Relaxed point defects in Bi24V2O41 (P222)

Each is one defect in a periodic cell, named by the atoms that it adds and removes. Nearby atoms may have rearranged, and its site needn't be the most stable one. Unless it was free, the lattice is the bulk crystal's, which may come from another functional.

Fe in place of one Bi atom (Bi23FeO41V2, charge -1, atomic moments summing to 3.8 μB), loosely relaxed in r2SCAN:
67
Lattice="0 -10.2655 0 -10.2714 0 0 0 0 -10.322" pbc="T T T"
O -7.672 -6.568 -10.265
O -7.693 -3.833 -10.296
O -5.801 -9.824 -10.187
Bi -6.827 -1.546 -10.229
Bi -3.713 -8.523 -10.074
O -1.081 -1.086 -9.431
O -9.452 -9.317 -9.218
O -5.148 -2.394 -9.033
O -4.975 -7.449 -8.757
Bi -6.943 -5.435 -8.596
Bi -3.262 -4.966 -8.569
Bi -9.825 -3.285 -8.566
Bi -0.239 -7.027 -8.491
O -8.133 -1.924 -8.274
O -2.039 -8.195 -8.233
O -1.317 -5.214 -7.837
O -3.758 -10.26 -7.705
O -8.834 -5.028 -7.732
O -6.405 -10.189 -7.387
O -3.018 -3.038 -7.339
O -7.193 -7.197 -7.157
Bi -1.78 -9.977 -7.057
Bi -4.862 -1.77 -7.051
Bi -5.338 -8.354 -6.894
Bi -8.412 -0.225 -6.923
O 0 -2.611 -6.584
O -10.164 -7.668 -6.504
O -4.029 -6.04 -6.156
O -6.092 -4.087 -6.095
Bi -1.787 -3.325 -5.557
Bi -8.429 -6.956 -5.357
O -2.467 -8.92 -5.262
O -7.763 -1.409 -5.214
V -5.097 -5.125 -5.147
O -2.508 -1.388 -5.148
O -7.755 -8.904 -4.999
Bi -1.787 -6.961 -4.874
Bi -8.426 -3.363 -4.911
O -6.097 -6.214 -4.247
O -4.139 -4.149 -4.093
O -10.222 -2.707 -3.828
O -0.063 -7.716 -3.75
Bi -5.393 -1.913 -3.385
Bi -1.835 -0.274 -3.379
Bi -8.469 -10.029 -3.245
Bi -4.973 -8.466 -3.244
O -3.083 -7.238 -3.137
O -7.21 -3.13 -3.083
O -3.78 -10.224 -2.667
O -6.487 -0.149 -2.72
O -1.39 -5.142 -2.55
O -8.941 -5.268 -2.49
O -2.072 -2.088 -2.129
O -8.178 -8.276 -2.022
Bi -0.302 -3.402 -1.867
Bi -9.973 -7.085 -1.757
Bi -3.354 -5.462 -1.799
Bi -7.03 -4.949 -1.654
O -5.078 -2.52 -1.395
O -5.106 -7.592 -1.341
O -0.95 -9.338 -1.107
O -9.233 -1.008 -0.976
Fe -6.841 -8.321 -0.338
Bi -3.313 -1.812 -0.264
O -2.692 -6.536 -0.042
O -2.627 -3.791 -0.008
V -0.031 -0.043 -0.015

Fe in place of one Bi atom (Bi23FeO41V2, charge +1, atomic moments summing to 3.8 μB), loosely relaxed in r2SCAN:
67
Lattice="0 -10.2655 0 -10.2714 0 0 0 0 -10.322" pbc="T T T"
O -2.622 -6.539 -10.293
Bi -3.447 -8.489 -10.154
O -2.651 -3.809 -10.176
V -0.112 -0.055 -10.23
Bi -7.025 -1.704 -10.095
O -1.126 -1.09 -9.264
O -9.523 -9.307 -9.14
O -5.285 -7.703 -9.147
O -5.25 -2.464 -8.965
Bi -7.017 -5.347 -8.627
Bi -0.346 -7.036 -8.47
Bi -10.129 -3.32 -8.481
Bi -3.352 -4.944 -8.417
O -8.317 -2.024 -8.265
O -2.194 -8.228 -8.204
O -8.967 -5.086 -7.909
O -6.58 -10.242 -7.657
O -1.397 -5.224 -7.725
O -3.863 -0.072 -7.622
O -7.287 -7.18 -7.318
O -3.145 -3.093 -7.171
Bi -5.501 -8.444 -7.146
Bi -1.898 -10.02 -6.951
Bi -4.999 -1.836 -6.985
Bi -8.562 -0.219 -7.005
O -10.225 -7.677 -6.49
O -0.115 -2.657 -6.498
O -4.066 -6.109 -6.188
O -6.094 -4.137 -6.182
Bi -8.411 -6.901 -5.456
Bi -1.868 -3.336 -5.384
V -5.119 -5.171 -5.194
O -7.848 -1.317 -5.244
O -2.438 -8.917 -5.116
O -7.709 -8.847 -5.126
O -2.522 -1.376 -5.003
Bi -8.444 -3.282 -4.9
Bi -1.634 -6.994 -4.783
O -6.152 -6.216 -4.287
O -4.156 -4.213 -4.115
O -10.188 -2.637 -3.757
O -10.118 -7.703 -3.702
Bi -4.717 -8.483 -3.378
Bi -5.183 -1.889 -3.35
Bi -8.263 -9.969 -3.35
Bi -1.704 -0.311 -3.244
O -7.126 -3.007 -3.139
O -6.249 -0.036 -3.054
O -2.876 -7.254 -2.991
O -3.664 -10.222 -2.57
O -8.763 -5.215 -2.572
O -1.206 -5.145 -2.407
O -2.028 -2.129 -2.009
O -7.905 -8.267 -1.897
Bi -3.191 -5.439 -1.755
Bi -6.821 -4.792 -1.841
Bi -0.168 -3.33 -1.786
Bi -9.713 -6.968 -1.741
O -5.023 -7.596 -1.451
O -5.085 -2.539 -1.348
O -1.122 -9.365 -0.929
O -9.336 -1.038 -0.878
Fe -6.61 -8.109 -0.448
O -6.202 -9.739 -0.279
Bi -3.354 -1.85 -0.176
O -7.491 -6.505 -0.095
O -7.653 -3.796 -0.112

Fe in place of one Bi atom (Bi23FeO41V2, charge -3, atomic moments summing to 3.9 μB), loosely relaxed in r2SCAN:
67
Lattice="0 -10.2655 0 -10.2714 0 0 0 0 -10.322" pbc="T T T"
O -7.938 -6.365 -10.276
O -6.001 -9.532 -10.104
Bi -6.889 -1.519 -10.056
Bi -4.05 -8.407 -9.781
O -5.255 -6.549 -9.667
O -1.092 -1.158 -9.532
O -9.559 -9.365 -9.108
O -5.124 -2.427 -8.958
Bi -3.244 -5.014 -8.652
Bi -6.887 -5.443 -8.585
Bi -0.205 -7.036 -8.489
Bi -9.843 -3.395 -8.471
O -8.168 -1.961 -8.188
O -1.99 -8.203 -8.085
O -1.289 -5.239 -7.823
O -3.608 -0.203 -7.696
O -8.881 -5.118 -7.633
O -6.307 -0.047 -7.353
O -2.982 -3.127 -7.291
O -7.024 -7.236 -7.194
Bi -1.64 -10.062 -7.107
Bi -5.114 -8.46 -6.951
Bi -4.775 -1.863 -6.957
Bi -8.311 -0.2 -6.846
O -10.035 -7.714 -6.517
O -0.026 -2.678 -6.509
O -4.061 -6.069 -6.223
O -6.144 -4.132 -6.069
Bi -1.815 -3.446 -5.505
Bi -8.297 -6.947 -5.43
O -2.295 -9.055 -5.275
V -5.095 -5.161 -5.17
O -2.512 -1.496 -5.134
O -7.817 -1.418 -5.132
O -7.753 -8.918 -4.952
Bi -1.701 -7.056 -4.93
Bi -8.503 -3.369 -4.832
O -6.065 -6.24 -4.229
O -4.115 -4.163 -4.16
O -0.008 -7.696 -3.753
O -0.015 -2.712 -3.743
Bi -4.984 -8.545 -3.434
Bi -1.832 -0.358 -3.414
Bi -5.412 -1.885 -3.347
Bi -8.494 -9.969 -3.158
O -3.04 -7.336 -3.239
O -7.255 -3.091 -3.044
O -3.801 -0.045 -2.776
O -6.491 -0.116 -2.712
O -1.453 -5.201 -2.572
O -8.979 -5.191 -2.487
O -2.155 -2.125 -2.117
O -8.181 -8.199 -1.995
Bi -3.45 -5.718 -1.768
Bi -0.447 -3.484 -1.803
Bi -9.997 -7.021 -1.75
O -5.114 -7.564 -1.607
Bi -7.067 -4.833 -1.612
O -5.145 -2.484 -1.352
O -0.818 -9.376 -1.168
O -9.077 -0.975 -0.889
Fe -6.767 -7.938 -0.435
Bi -3.354 -1.792 -0.239
O -2.504 -6.526 -0.013
O -2.638 -3.752 -0.009
O -7.729 -3.632 -0.003
V 0.001 -0.071 -0.01

Fe in place of one Bi atom (Bi23FeO41V2, charge -2, atomic moments summing to 4.7 μB), loosely relaxed in r2SCAN:
67
Lattice="0 -10.2655 0 -10.2714 0 0 0 0 -10.322" pbc="T T T"
O -7.675 -6.571 -10.311
Bi -6.864 -1.585 -10.209
Bi -3.762 -8.33 -10.056
O -1.123 -1.135 -9.483
O -9.544 -9.375 -9.143
O -5.128 -2.363 -9.051
Bi -6.835 -5.635 -8.567
Bi -3.218 -4.963 -8.62
Bi -9.765 -3.373 -8.58
O -4.809 -7.291 -8.547
Bi -0.227 -7.041 -8.496
O -8.133 -1.95 -8.28
O -2.023 -8.195 -8.223
O -1.288 -5.219 -7.815
O -8.768 -5.102 -7.761
O -3.723 -0.025 -7.691
O -6.381 -10.219 -7.432
O -3.005 -3.053 -7.334
Bi -1.726 -9.987 -7.09
O -7.123 -7.258 -7.074
Bi -4.825 -1.792 -7.057
Bi -8.378 -0.228 -6.935
Bi -5.223 -8.444 -6.772
O -10.253 -2.673 -6.61
O -10.144 -7.701 -6.516
O -6.1 -4.161 -6.118
O -4.052 -6.138 -6.027
Bi -1.769 -3.356 -5.575
O -2.439 -8.959 -5.298
Bi -8.458 -6.995 -5.346
O -7.779 -1.435 -5.219
O -2.489 -1.411 -5.188
V -5.133 -5.165 -5.1
O -7.798 -8.947 -4.948
Bi -8.431 -3.402 -4.95
Bi -1.879 -6.982 -4.802
O -6.161 -6.187 -4.146
O -4.18 -4.142 -4.092
O -10.21 -2.733 -3.855
O -0.109 -7.746 -3.723
Bi -5.425 -1.907 -3.403
Bi -1.927 -0.255 -3.415
Bi -5.169 -8.552 -3.319
Bi -8.573 -10.093 -3.234
O -3.204 -7.29 -3.106
O -7.226 -3.156 -3.136
O -6.622 -0.273 -2.687
O -3.873 -0.029 -2.687
O -1.354 -5.213 -2.604
O -8.924 -5.284 -2.467
O -2.101 -2.114 -2.18
O -8.229 -8.323 -2.017
Bi -0.344 -3.436 -1.909
Bi -10.019 -7.051 -1.756
Bi -3.387 -5.48 -1.777
Bi -6.994 -4.888 -1.671
O -5.128 -2.518 -1.399
O -0.924 -9.369 -1.12
O -5.039 -6.909 -0.894
O -9.199 -1.028 -0.947
Fe -6.633 -8.087 -0.835
Bi -3.333 -1.759 -0.308
O -5.798 -9.49 -0.024
O -2.476 -6.427 -0.023
O -7.665 -3.689 -0.022
O -2.617 -3.727 -0.007
V -0.046 -0.078 -0.012

Fe in place of one Bi atom (Bi23FeO41V2, atomic moments summing to 4.8 μB), loosely relaxed in r2SCAN:
67
Lattice="0 -10.2655 0 -10.2714 0 0 0 0 -10.322" pbc="T T T"
O -2.645 -3.809 -10.309
V -0.075 -0.049 -10.31
O -7.608 -6.632 -10.241
Bi -6.916 -1.606 -10.214
O -6.144 -9.723 -10.137
Bi -3.595 -8.476 -10.022
O -1.127 -1.087 -9.395
O -9.513 -9.326 -9.177
O -5.18 -2.366 -9.036
O -4.933 -7.429 -8.759
Bi -6.93 -5.447 -8.589
Bi -0.222 -7.034 -8.49
Bi -3.271 -4.96 -8.524
Bi -9.872 -3.308 -8.538
O -2.049 -8.211 -8.258
O -8.162 -1.929 -8.287
O -1.315 -5.224 -7.828
O -8.84 -5.052 -7.759
O -3.763 -10.263 -7.706
O -6.402 -10.191 -7.379
O -3.034 -3.047 -7.314
O -7.19 -7.203 -7.169
Bi -4.884 -1.768 -7.054
Bi -1.787 -10.006 -7.042
Bi -8.418 -0.19 -6.96
Bi -5.34 -8.359 -6.912
O -0.009 -2.64 -6.56
O -10.172 -7.671 -6.503
O -4.019 -6.028 -6.152
O -6.077 -4.073 -6.086
Bi -1.803 -3.331 -5.529
Bi -8.42 -6.943 -5.369
O -2.478 -8.922 -5.255
O -7.8 -1.374 -5.212
V -5.092 -5.124 -5.142
O -2.497 -1.383 -5.132
O -7.745 -8.892 -5.008
Bi -1.762 -6.977 -4.889
Bi -8.441 -3.34 -4.929
O -6.098 -6.222 -4.259
O -4.139 -4.161 -4.063
O -0.036 -7.717 -3.756
O -10.206 -2.686 -3.814
Bi -5.341 -1.907 -3.375
Bi -1.791 -0.296 -3.352
Bi -8.421 -10.067 -3.303
Bi -4.866 -8.485 -3.315
O -3.043 -7.231 -3.116
O -7.204 -3.097 -3.085
O -6.436 -0.123 -2.757
O -3.749 -10.246 -2.663
O -8.899 -5.276 -2.519
O -1.331 -5.153 -2.486
O -2.05 -2.104 -2.106
O -8.157 -8.304 -2.005
Bi -9.978 -7.046 -1.788
Bi -3.312 -5.429 -1.803
Bi -0.254 -3.366 -1.849
Bi -6.986 -4.879 -1.728
O -5.16 -7.646 -1.391
O -5.075 -2.542 -1.396
O -1.002 -9.337 -1.066
O -9.28 -1.031 -0.942
Fe -6.833 -8.245 -0.566
Bi -3.329 -1.824 -0.241
O -2.672 -6.549 -0.051
O -7.707 -3.861 0

Fe in place of one Bi atom (Bi23FeO41V2, charge +3, atomic moments summing to 1.9 μB), loosely relaxed in r2SCAN:
67
Lattice="0 -10.2655 0 -10.2714 0 0 0 0 -10.322" pbc="T T T"
O -6.835 -9.314 -10.238
O -2.642 -3.858 -10.213
V -0.132 -0.11 -10.217
Bi -7.017 -1.762 -10.064
Bi -3.346 -8.483 -9.944
O -1.123 -1.184 -9.279
O -9.547 -9.389 -9.098
O -5.225 -2.525 -8.979
O -4.863 -7.503 -8.769
Bi -0.18 -7.1 -8.458
Bi -6.869 -5.417 -8.389
Bi -3.259 -5.016 -8.432
Bi -10.04 -3.404 -8.42
O -2.024 -8.3 -8.227
O -8.246 -2.053 -8.245
O -1.302 -5.305 -7.751
O -8.843 -5.115 -7.754
O -3.784 -0.118 -7.655
O -6.463 -0.005 -7.686
O -7.184 -7.225 -7.221
O -3.069 -3.116 -7.186
Bi -8.463 -0.188 -7.063
Bi -5.38 -8.496 -7.001
Bi -4.934 -1.877 -7.011
Bi -1.832 -10.117 -6.909
O -10.188 -7.724 -6.468
O -6.047 -4.373 -6.438
O -0.071 -2.704 -6.45
O -3.968 -6.23 -6.029
Bi -8.422 -6.948 -5.385
Bi -1.881 -3.328 -5.358
O -2.525 -8.933 -5.168
V -5.099 -5.216 -5.219
O -7.836 -1.318 -5.221
O -7.705 -8.901 -5.105
O -2.504 -1.353 -5.013
Bi -1.76 -6.987 -4.917
Bi -8.52 -3.28 -4.882
O -6.126 -6.193 -4.25
O -4.23 -4.102 -4.234
O -10.241 -7.634 -3.746
O -10.16 -2.536 -3.712
Bi -8.301 -10.156 -3.468
Bi -4.741 -8.498 -3.482
Bi -5.189 -1.826 -3.323
Bi -1.733 -0.267 -3.214
O -7.151 -2.94 -3.13
O -3.011 -7.208 -3.035
O -6.325 -0.024 -2.854
O -3.717 -10.186 -2.593
O -8.819 -5.127 -2.584
O -1.232 -5.117 -2.411
O -8.037 -8.165 -2.104
O -2.045 -2.099 -2.017
Bi -10.006 -6.777 -1.859
Bi -6.857 -4.666 -1.873
Bi -3.212 -5.382 -1.746
Bi -0.157 -3.22 -1.734
O -5.379 -7.636 -1.502
O -5.071 -2.569 -1.36
O -1.158 -9.408 -0.886
O -9.356 -1.077 -0.9
Fe -6.902 -8.014 -0.838
O -7.52 -6.648 -0.083
O -7.696 -3.762 -0.116
Bi -3.34 -1.885 -0.141
O -2.59 -6.547 -0.034

Fe in place of one Bi atom (Bi23FeO41V2, charge +2, atomic moments summing to 0.9 μB), loosely relaxed in r2SCAN:
67
Lattice="0 -10.2655 0 -10.2714 0 0 0 0 -10.322" pbc="T T T"
Bi -3.292 -8.497 -10.171
O -2.629 -3.835 -10.188
V -0.142 -0.094 -10.189
Bi -7.044 -1.773 -10.058
O -5.273 -7.734 -9.28
O -1.179 -1.133 -9.255
O -9.621 -9.349 -9.054
O -5.24 -2.518 -8.963
Bi -6.972 -5.343 -8.556
Bi -10.121 -3.339 -8.46
Bi -0.276 -7.045 -8.448
Bi -3.306 -4.966 -8.409
O -2.176 -8.223 -8.23
O -8.288 -2.044 -8.243
O -8.93 -5.09 -7.885
O -1.348 -5.231 -7.732
O -3.829 -0.11 -7.66
O -6.532 -0.007 -7.664
Bi -5.457 -8.457 -7.261
O -7.253 -7.183 -7.313
O -3.107 -3.118 -7.183
Bi -1.878 -10.038 -6.953
Bi -4.957 -1.869 -6.991
Bi -8.515 -0.204 -6.987
O -10.206 -7.666 -6.461
O -0.097 -2.656 -6.484
O -6.061 -4.218 -6.291
O -3.991 -6.124 -6.149
Bi -8.376 -6.899 -5.437
Bi -1.86 -3.341 -5.366
V -5.082 -5.168 -5.219
O -7.847 -1.275 -5.189
O -2.444 -8.925 -5.124
O -7.656 -8.849 -5.122
O -2.511 -1.37 -5.03
Bi -8.475 -3.241 -4.906
Bi -1.649 -6.999 -4.775
O -6.109 -6.183 -4.271
O -4.162 -4.137 -4.17
O -10.104 -7.692 -3.7
O -10.188 -2.598 -3.748
Bi -4.761 -8.504 -3.469
Bi -8.239 -9.892 -3.318
Bi -5.171 -1.842 -3.347
Bi -1.707 -0.307 -3.259
O -7.114 -2.984 -3.152
O -2.97 -7.25 -2.99
O -6.253 -0.019 -2.888
O -3.676 -10.204 -2.611
O -8.774 -5.135 -2.578
O -1.215 -5.131 -2.456
O -7.764 -8.026 -2.078
O -2.042 -2.127 -2.023
Bi -6.799 -4.717 -1.913
Bi -9.665 -6.918 -1.767
Bi -3.174 -5.394 -1.772
Bi -0.169 -3.317 -1.786
O -5.141 -7.764 -1.458
O -5.068 -2.58 -1.378
O -1.137 -9.391 -0.904
O -9.343 -1.084 -0.801
Fe -6.602 -7.991 -0.515
Bi -3.347 -1.881 -0.177
O -7.64 -3.816 -0.117
O -6.972 -9.471 -0.047
O -7.517 -6.58 -0.046
O -2.569 -6.536 -0.027
